Relaxed structures: P-421c Pd4S(001) on Pnma NiSi(001)

2 cells of Pd4S(001) on 3 of NiSi(001), with [010] along [100]; the film is strained by −0.5% and −2.8% in the plane and +2.6% along its normal. The learned potential PET-MAD placed the film on the substrate, for up to three pairs of terminations. DFT then relaxed up to 6 Å on each side of the interface, with the rest of the substrate held and the rest of the film rigid, and the same atoms of each slab alone.

The strained slab of P-421c Pd4S(001) alone (40 Pd and 10 S atoms), relaxed in r2SCAN+rVV10:
50
Lattice="0 5.109 0 -9.9855 0 0 0 0 26.88" pbc="T T F"
Pd -6.147 0.992 6.856
Pd -1.154 0.992 6.856
Pd -7.653 3.338 6.855
Pd -2.66 3.338 6.855
Pd -8.68 0.867 7.878
Pd -3.687 0.866 7.878
Pd -5.12 3.463 7.885
Pd -0.127 3.463 7.885
S -6.902 4.719 8.529
S -1.909 4.719 8.529
Pd -5.745 1.377 9.624
Pd -0.752 1.377 9.624
Pd -8.045 2.942 9.622
Pd -3.053 2.942 9.622
Pd -8.213 0.363 10.705
Pd -3.22 0.362 10.705
Pd -5.575 3.956 10.71
Pd -0.583 3.957 10.709
S -9.392 2.158 11.543
S -4.399 2.158 11.543
Pd -6.149 0.964 12.464
Pd -1.156 0.964 12.464
Pd -7.642 3.353 12.463
Pd -2.65 3.353 12.463
Pd -8.644 0.79 13.553
Pd -3.651 0.79 13.553
Pd -5.148 3.52 13.551
Pd -0.155 3.52 13.551
S -6.895 4.713 14.461
S -1.903 4.713 14.461
Pd -5.721 1.41 15.32
Pd -0.729 1.41 15.32
Pd -8.068 2.905 15.322
Pd -3.075 2.905 15.322
Pd -8.195 0.335 16.389
Pd -3.202 0.335 16.389
Pd -5.591 3.983 16.387
Pd -0.598 3.983 16.387
S -9.386 2.161 17.219
S -4.394 2.161 17.219
Pd -6.132 1.007 18.249
Pd -1.139 1.007 18.249
Pd -7.652 3.314 18.257
Pd -2.659 3.314 18.257
Pd -8.673 0.771 19.179
Pd -3.68 0.771 19.179
Pd -5.111 3.549 19.17
Pd -0.119 3.549 19.17
S -6.885 4.721 19.985
S -1.892 4.721 19.985

The interface (30 Ni, 40 Pd, 10 S and 30 Si atoms), relaxed in r2SCAN+rVV10:
110
Lattice="0 5.109 0 -9.9855 0 0 0 0 40.32" pbc="T T F"
Si -7.488 0.936 6.634
Si -4.159 0.936 6.634
Si -0.831 0.936 6.634
Ni -9.154 2.421 7.051
Ni -5.825 2.421 7.051
Ni -2.497 2.421 7.051
Ni -9.153 5.022 7.713
Ni -5.824 5.022 7.713
Ni -2.496 5.022 7.713
Si -7.489 3.463 8.188
Si -4.161 3.463 8.188
Si -0.832 3.463 8.188
Si -9.153 1.612 9.206
Si -5.825 1.612 9.206
Si -2.496 1.612 9.206
Ni -7.489 0.024 9.761
Ni -4.161 0.024 9.761
Ni -0.832 0.024 9.761
Ni -7.489 2.599 10.421
Ni -4.161 2.599 10.421
Ni -0.832 2.599 10.421
Si -9.153 4.193 11.018
Si -5.824 4.193 11.018
Si -2.496 4.193 11.018
Si -7.489 0.914 11.933
Si -4.161 0.914 11.933
Si -0.832 0.914 11.933
Ni -9.153 2.513 12.521
Ni -5.825 2.513 12.521
Ni -2.496 2.513 12.521
Ni -9.153 5.068 13.204
Ni -5.825 5.068 13.204
Ni -2.496 5.068 13.204
Si -7.489 3.469 13.792
Si -4.161 3.469 13.792
Si -0.832 3.469 13.792
Si -9.173 1.647 14.74
Si -5.814 1.628 14.733
Si -2.471 1.635 14.714
Ni -7.525 0.044 15.299
Ni -4.126 0.04 15.282
Ni -0.817 0.021 15.353
Ni -7.477 2.601 15.953
Ni -4.124 2.59 15.951
Ni -0.86 2.576 16.012
Si -5.811 4.189 16.522
Si -9.148 4.197 16.64
Si -2.497 4.179 16.643
Si -4.174 0.905 17.485
Si -0.836 0.941 17.646
Si -7.468 1.028 17.562
Ni -5.687 2.539 18.039
Ni -9.172 2.51 18.076
Ni -2.629 2.543 18.189
Ni -5.867 5.01 18.609
Ni -2.57 5.052 18.738
Ni -9.001 5.016 18.777
Si -7.435 3.311 19.305
Si -0.787 3.654 19.254
Si -4.365 3.678 19.655
Pd -4.303 1.305 20.072
Pd -0.799 1.348 20.151
Pd -7.082 5.042 20.843
Pd -2.419 3.644 20.947
Pd -9.657 3.976 21.282
S -6.992 2.264 21.36
Pd -5.005 3.407 21.948
Pd -8.933 1.422 22.348
S -1.279 2.06 22.422
Pd -3.34 0.808 22.491
Pd -6.035 0.871 23.214
Pd -7.525 3.585 23.299
Pd -0.937 0.136 23.639
Pd -2.807 3.281 23.681
S -4.453 4.732 24.334
S -9.073 4.475 24.648
Pd -7.937 1.254 25.205
Pd -0.39 2.67 25.212
Pd -5.362 2.759 25.212
Pd -3.039 1.131 25.367
Pd -5.484 0.161 26.414
Pd -0.491 0.161 26.414
Pd -7.817 3.752 26.418
Pd -2.824 3.752 26.418
S -6.649 1.953 27.299
S -1.656 1.953 27.299
Pd -8.401 0.761 28.203
Pd -3.408 0.761 28.203
Pd -9.895 3.15 28.202
Pd -4.902 3.15 28.202
Pd -5.903 0.599 29.276
Pd -0.911 0.599 29.276
Pd -7.397 3.319 29.278
Pd -2.404 3.319 29.278
S -9.148 4.512 30.17
S -4.156 4.512 30.17
Pd -7.989 1.182 31.039
Pd -2.997 1.182 31.039
Pd -5.317 2.738 31.052
Pd -0.324 2.738 31.052
Pd -5.539 0.205 32.143
Pd -0.546 0.205 32.143
Pd -7.765 3.715 32.158
Pd -2.773 3.715 32.158
S -6.638 1.964 33.123
S -1.645 1.964 33.123
Pd -8.464 0.785 33.739
Pd -3.471 0.785 33.739
Pd -9.839 3.177 33.763
Pd -4.847 3.177 33.763

The strained slab of P-421c Pd4S(001) alone (40 Pd and 10 S atoms), relaxed in r2SCAN+rVV10:
50
Lattice="0 5.109 0 -9.9855 0 0 0 0 25.92" pbc="T T F"
S -7.025 1.669 6.517
S -2.009 1.693 6.545
Pd -8.222 3.583 6.472
Pd -3.247 3.582 6.477
Pd -5.751 4.885 6.687
Pd -0.776 4.881 6.686
Pd -5.392 2.514 7.844
Pd -0.368 2.53 7.864
Pd -8.381 0.635 8.062
Pd -3.388 0.647 8.063
Pd -7.702 3.113 9.133
Pd -2.697 3.119 9.131
Pd -6.002 0.253 9.328
Pd -1.009 0.263 9.326
S -9.081 4.544 10.147
S -4.084 4.54 10.146
Pd -5.318 2.684 10.795
Pd -0.324 2.685 10.806
Pd -7.928 1.193 11.048
Pd -2.938 1.194 11.047
Pd -5.408 0.152 12.062
Pd -0.415 0.152 12.062
Pd -7.741 3.742 12.066
Pd -2.748 3.742 12.066
S -6.574 1.944 12.947
S -1.581 1.944 12.947
Pd -9.819 3.141 13.85
Pd -4.826 3.141 13.85
Pd -8.326 0.752 13.851
Pd -3.333 0.752 13.851
Pd -5.828 0.59 14.924
Pd -0.835 0.59 14.924
Pd -7.321 3.31 14.926
Pd -2.329 3.31 14.926
S -9.073 4.503 15.818
S -4.08 4.503 15.818
Pd -7.914 1.173 16.687
Pd -2.921 1.173 16.687
Pd -5.241 2.729 16.7
Pd -0.248 2.729 16.7
Pd -5.463 0.195 17.791
Pd -0.471 0.195 17.791
Pd -7.69 3.706 17.806
Pd -2.697 3.706 17.806
S -6.562 1.955 18.771
S -1.57 1.955 18.771
Pd -8.388 0.776 19.387
Pd -3.396 0.776 19.387
Pd -9.764 3.168 19.41
Pd -4.771 3.168 19.41

The interface (30 Ni, 40 Pd, 10 S and 30 Si atoms), relaxed in r2SCAN+rVV10:
110
Lattice="0 5.109 0 -9.9855 0 0 0 0 40.32" pbc="T T F"
Si -7.488 0.936 6.639
Si -4.159 0.936 6.639
Si -0.831 0.936 6.639
Ni -9.154 2.421 7.056
Ni -5.825 2.421 7.056
Ni -2.497 2.421 7.056
Ni -9.153 5.022 7.718
Ni -5.824 5.022 7.718
Ni -2.496 5.022 7.718
Si -7.489 3.463 8.194
Si -4.161 3.463 8.194
Si -0.832 3.463 8.194
Si -9.153 1.612 9.211
Si -5.825 1.612 9.211
Si -2.496 1.612 9.211
Ni -7.489 0.024 9.766
Ni -4.161 0.024 9.766
Ni -0.832 0.024 9.766
Ni -7.489 2.599 10.427
Ni -4.161 2.599 10.427
Ni -0.832 2.599 10.427
Si -9.153 4.193 11.023
Si -5.824 4.193 11.023
Si -2.496 4.193 11.023
Si -7.489 0.914 11.938
Si -4.161 0.914 11.938
Si -0.832 0.914 11.938
Ni -9.153 2.513 12.527
Ni -5.825 2.513 12.527
Ni -2.496 2.513 12.527
Ni -9.153 5.068 13.209
Ni -5.825 5.068 13.209
Ni -2.496 5.068 13.209
Si -7.489 3.469 13.798
Si -4.161 3.469 13.798
Si -0.832 3.469 13.798
Si -9.14 1.627 14.73
Si -2.524 1.63 14.71
Si -5.811 1.654 14.75
Ni -7.44 0.036 15.344
Ni -0.841 0.045 15.259
Ni -4.183 0.02 15.382
Ni -0.864 2.599 15.921
Ni -7.503 2.582 15.994
Ni -4.121 2.569 16.017
Si -9.15 4.206 16.549
Si -2.476 4.168 16.623
Si -5.824 4.185 16.663
Si -0.812 0.88 17.381
Si -4.054 0.903 17.616
Si -7.559 0.989 17.652
Ni -9.372 2.53 17.985
Ni -5.757 2.477 18.055
Ni -2.321 2.491 18.13
Ni -9.262 4.983 18.727
Ni -5.914 4.982 18.836
Ni -2.166 4.952 18.802
Si -7.559 3.247 19.125
Si -4.109 3.585 19.222
Si -0.761 3.236 19.711
Pd -3.983 1.32 19.987
Pd -8.975 1.854 20.482
S -0.886 0.344 20.736
S -5.83 0.482 21.147
Pd -2.761 3.636 21.087
Pd -7.782 4.349 21.105
Pd -0.214 3.742 22.166
Pd -2.386 1.194 22.323
Pd -5.192 3.708 22.286
Pd -7.2 1.637 22.531
S -4.016 2.22 23.52
S -9.111 2.295 23.534
Pd -2.722 4.05 23.977
Pd -7.769 4.148 24.014
Pd -0.262 0.453 24.241
Pd -5.197 0.437 24.284
Pd -2.729 1.484 25.322
Pd -5.394 3.008 25.309
Pd -0.394 3.038 25.329
Pd -7.755 1.506 25.358
S -6.569 4.811 26.19
S -1.576 4.811 26.19
Pd -9.815 0.899 27.093
Pd -4.822 0.899 27.093
Pd -8.321 3.619 27.094
Pd -3.328 3.619 27.094
Pd -7.32 1.066 28.182
Pd -2.327 1.066 28.182
Pd -5.824 3.446 28.184
Pd -0.831 3.446 28.184
S -9.063 2.264 29.097
S -4.07 2.264 29.097
Pd -5.248 0.461 29.94
Pd -0.255 0.461 29.94
Pd -7.885 4.065 29.945
Pd -2.893 4.065 29.945
Pd -7.739 1.506 31.003
Pd -2.746 1.506 31.003
Pd -5.393 3.023 31.002
Pd -0.4 3.023 31.002
S -6.574 4.812 32.058
S -1.582 4.812 32.058
Pd -9.771 0.943 32.798
Pd -4.778 0.943 32.798
Pd -8.364 3.572 32.808
Pd -3.371 3.572 32.808
Pd -7.324 1.101 33.74
Pd -2.331 1.101 33.74
Pd -5.818 3.411 33.741
Pd -0.825 3.411 33.741

The strained slab of P-421c Pd4S(001) alone (40 Pd and 10 S atoms), relaxed in r2SCAN+rVV10:
50
Lattice="0 5.109 0 -9.9855 0 0 0 0 26.88" pbc="T T F"
S -6.562 4.778 6.922
S -1.569 4.778 6.922
Pd -9.769 0.893 7.691
Pd -4.776 0.893 7.691
Pd -8.349 3.556 7.692
Pd -3.356 3.556 7.692
Pd -7.286 1.028 8.663
Pd -2.293 1.028 8.663
Pd -5.839 3.419 8.662
Pd -0.847 3.419 8.662
S -9.058 2.225 9.584
S -4.065 2.225 9.584
Pd -5.231 0.42 10.489
Pd -0.238 0.42 10.489
Pd -7.892 4.03 10.49
Pd -2.9 4.03 10.49
Pd -7.729 1.477 11.552
Pd -2.737 1.477 11.552
Pd -5.393 2.974 11.551
Pd -0.4 2.974 11.551
S -6.559 4.78 12.427
S -1.567 4.78 12.427
Pd -9.805 0.868 13.33
Pd -4.812 0.868 13.33
Pd -8.312 3.588 13.331
Pd -3.319 3.588 13.331
Pd -7.31 1.034 14.418
Pd -2.318 1.034 14.418
Pd -5.814 3.414 14.42
Pd -0.821 3.414 14.42
S -9.053 2.232 15.334
S -4.061 2.232 15.334
Pd -5.239 0.429 16.176
Pd -0.246 0.429 16.176
Pd -7.876 4.033 16.181
Pd -2.883 4.033 16.181
Pd -7.729 1.474 17.24
Pd -2.736 1.474 17.24
Pd -5.383 2.992 17.238
Pd -0.391 2.992 17.238
S -6.565 4.78 18.294
S -1.572 4.78 18.294
Pd -9.761 0.911 19.035
Pd -4.768 0.911 19.035
Pd -8.354 3.541 19.044
Pd -3.361 3.541 19.044
Pd -7.314 1.07 19.976
Pd -2.321 1.07 19.976
Pd -5.808 3.379 19.977
Pd -0.815 3.379 19.977
